Relaxed point defects in Sc3AlN2 (P63/mmc)

Each is one defect in a periodic cell, named by the atoms that it adds and removes. Nearby atoms may have rearranged, and its site needn't be the most stable one. Unless it was free, the lattice is the bulk crystal's, which may come from another functional.

One N vacancy (Al18N35Sc54), relaxed in r2SCAN:
107
Lattice="-9.5879 0 0 4.7939 -8.3033 0 0 0 19.7118" pbc="T T T"
Sc -4.787 -8.299 0.003
Sc -1.607 -8.298 0.003
Sc -3.196 -5.543 0.003
Sc 0.007 -5.532 0.003
Sc 3.187 -5.53 0.002
Sc -4.787 -2.764 0.003
Sc -1.608 -2.762 0.003
Sc 1.599 -2.776 0.003
Sc -3.195 -0.007 0.003
N -3.194 -7.381 1.339
N -0.001 -7.376 1.343
N 3.192 -7.381 1.342
N -4.795 -4.609 1.342
N -1.602 -4.614 1.342
N 1.6 -4.614 1.339
N -6.396 -1.846 1.343
N -3.194 -1.846 1.34
N -0.001 -1.841 1.342
Sc -4.797 -6.456 2.497
Sc -1.598 -6.456 2.514
Sc 1.597 -6.459 2.514
Sc -6.392 -3.689 2.514
Sc -3.197 -3.691 2.515
Sc -0.003 -3.688 2.497
Sc -7.992 -0.923 2.514
Sc -4.797 -0.92 2.497
Sc -1.597 -0.92 2.515
Al -4.793 -8.248 4.937
Al -6.349 -5.56 4.937
Al -3.244 -5.564 4.937
Al -0.005 -5.474 4.935
Al -1.552 -2.794 4.934
Al 1.543 -2.794 4.935
Al -4.794 -2.711 4.935
Al -6.353 -0.022 4.936
Al -3.245 -0.027 4.935
Sc -1.596 -6.46 7.35
Sc 1.586 -6.462 7.345
Sc -6.394 -3.678 7.345
Sc -3.201 -3.681 7.347
Sc -7.987 -0.923 7.35
Sc -1.608 -0.922 7.347
Sc -4.801 -6.454 7.386
Sc -0.008 -3.685 7.369
Sc -4.802 -0.918 7.375
N -3.205 -7.375 8.55
N -0.005 -7.375 8.528
N 3.195 -7.376 8.539
N -4.798 -4.614 8.539
N -1.612 -4.617 8.535
N 1.598 -4.613 8.532
N -6.399 -1.843 8.528
N -3.199 -1.843 8.529
N -0.003 -1.83 8.535
Sc -3.144 -5.509 9.834
Sc 3.122 -5.492 9.827
Sc 0.003 -0.058 9.834
Sc -1.619 -8.291 9.881
Sc 0.001 -5.527 9.869
Sc -4.789 -2.765 9.866
Sc -1.606 -2.763 9.869
Sc 1.591 -2.772 9.869
Sc -3.196 -0.005 9.866
N -1.634 -6.472 11.212
N 1.607 -6.439 11.199
N -6.404 -3.707 11.199
N -3.205 -3.679 11.198
N 0.016 -3.699 11.199
N -7.995 -0.884 11.212
N -4.777 -0.932 11.204
N -1.612 -0.92 11.198
Sc 0.004 -7.382 12.329
Sc -1.602 -4.616 12.332
Sc -6.388 -1.847 12.329
Sc 0.001 -1.839 12.332
Sc 3.151 -7.41 12.361
Sc -4.791 -4.559 12.361
Sc 1.603 -4.615 12.467
Sc -3.197 -1.844 12.47
Sc -3.109 -7.431 12.605
Al 1.598 -7.844 14.796
Al -5.98 -5.773 14.78
Al -0.412 -5.774 14.786
Al -3.195 -5.062 14.797
Al -5.192 -2.997 14.796
Al -1.202 -2.996 14.788
Al -7.989 -2.291 14.786
Al -5.969 -0.244 14.798
Al -0.409 -0.237 14.797
Sc -3.197 -7.38 17.117
Sc 1.597 -4.612 17.113
Sc -3.197 -1.844 17.119
Sc 0.001 -7.38 17.254
Sc 3.197 -7.379 17.251
Sc -4.795 -4.614 17.251
Sc -1.598 -4.612 17.255
Sc -6.391 -1.846 17.254
Sc 0 -1.845 17.255
N -4.776 -6.468 18.381
N -1.616 -6.468 18.381
N 1.597 -6.436 18.38
N -6.411 -3.7 18.38
N -3.197 -3.67 18.383
N 0.018 -3.7 18.38
N -7.99 -0.901 18.381
N -4.776 -0.933 18.382
N -1.616 -0.932 18.383

One Sc vacancy (Al18N36Sc53), relaxed in r2SCAN:
107
Lattice="-9.5879 0 0 4.7939 -8.3033 0 0 0 19.7118" pbc="T T T"
Sc -4.794 -8.263 0.031
Sc -6.357 -5.556 0.031
Sc -3.231 -5.556 0.031
Sc 0 -5.523 0.014
Sc -1.587 -2.774 0.014
Sc 1.587 -2.774 0.014
N -3.094 -7.44 1.21
N 3.094 -7.44 1.21
N -4.794 -4.495 1.21
N 0 -7.402 1.332
N -1.601 -4.615 1.337
N 1.601 -4.615 1.337
N -6.374 -1.835 1.332
N -3.214 -1.835 1.332
N 0 -1.842 1.337
Sc -1.647 -6.48 2.451
Sc 1.647 -6.48 2.451
Sc -6.349 -3.722 2.451
Sc -3.239 -3.722 2.451
Sc -7.995 -0.87 2.451
Sc -1.592 -0.87 2.451
Sc 0 -3.69 2.648
Sc -4.794 -0.923 2.616
Al -2.02 -8.059 4.941
Al 2.02 -8.059 4.941
Al 0 -6.045 4.905
Al -4.794 -3.256 4.941
Al -7.548 -2.513 4.905
Al -2.039 -2.513 4.905
Al -2.685 -5.241 4.982
Al 2.685 -5.241 4.982
Al 0 -0.59 4.982
Sc -4.794 -6.458 7.23
Sc 0 -3.69 7.227
Sc -4.794 -0.923 7.236
Sc -1.599 -6.459 7.4
Sc 1.599 -6.459 7.4
Sc -6.391 -3.691 7.4
Sc -3.197 -3.691 7.4
Sc -7.99 -0.921 7.4
Sc -1.598 -0.921 7.4
N -3.216 -7.369 8.528
N 0 -7.402 8.527
N 3.216 -7.369 8.528
N -4.794 -4.636 8.528
N -1.579 -4.602 8.534
N 1.579 -4.602 8.534
N 0 -1.868 8.534
N -6.374 -1.835 8.527
N -3.214 -1.835 8.527
Sc -4.794 -8.293 9.853
Sc -6.383 -5.541 9.853
Sc -3.205 -5.541 9.853
Sc 0 -5.523 9.851
Sc -4.794 -2.757 9.854
Sc -1.587 -2.774 9.851
Sc 1.587 -2.774 9.851
Sc -6.382 -0.006 9.854
Sc -3.206 -0.006 9.854
N -4.794 -6.458 11.19
N -1.598 -6.459 11.196
N 1.598 -6.459 11.196
N -6.392 -3.69 11.196
N -3.196 -3.69 11.196
N 0 -3.69 11.192
N -7.989 -0.923 11.196
N -4.794 -0.923 11.191
N -1.598 -0.923 11.196
Sc -3.194 -7.382 12.358
Sc 0 -7.378 12.36
Sc 3.194 -7.382 12.358
Sc -4.794 -4.611 12.358
Sc -1.6 -4.614 12.358
Sc 1.6 -4.614 12.358
Sc -6.394 -1.847 12.36
Sc -3.193 -1.847 12.36
Sc 0 -1.843 12.358
Al -4.794 -8.295 14.782
Al -1.606 -8.299 14.775
Al 1.606 -8.299 14.775
Al -6.385 -5.54 14.782
Al -3.203 -5.54 14.782
Al 0 -5.515 14.779
Al -4.794 -2.777 14.775
Al -1.58 -2.778 14.779
Al 1.58 -2.778 14.779
Sc -3.196 -7.381 17.203
Sc 0 -7.371 17.186
Sc 3.196 -7.381 17.203
Sc -4.794 -4.613 17.203
Sc -1.603 -4.616 17.212
Sc 1.603 -4.616 17.212
Sc -6.4 -1.85 17.186
Sc -3.188 -1.85 17.186
Sc 0 -1.84 17.212
N -4.794 -0.923 18.328
N -4.794 -6.458 18.382
N -1.589 -6.455 18.352
N 1.589 -6.455 18.352
N -6.4 -3.684 18.352
N -3.188 -3.684 18.352
N 0 -3.69 18.396
N -7.988 -0.932 18.352
N -1.6 -0.932 18.352
Sc -4.794 -2.749 19.705
Sc -6.376 -0.009 19.705
Sc -3.212 -0.009 19.705
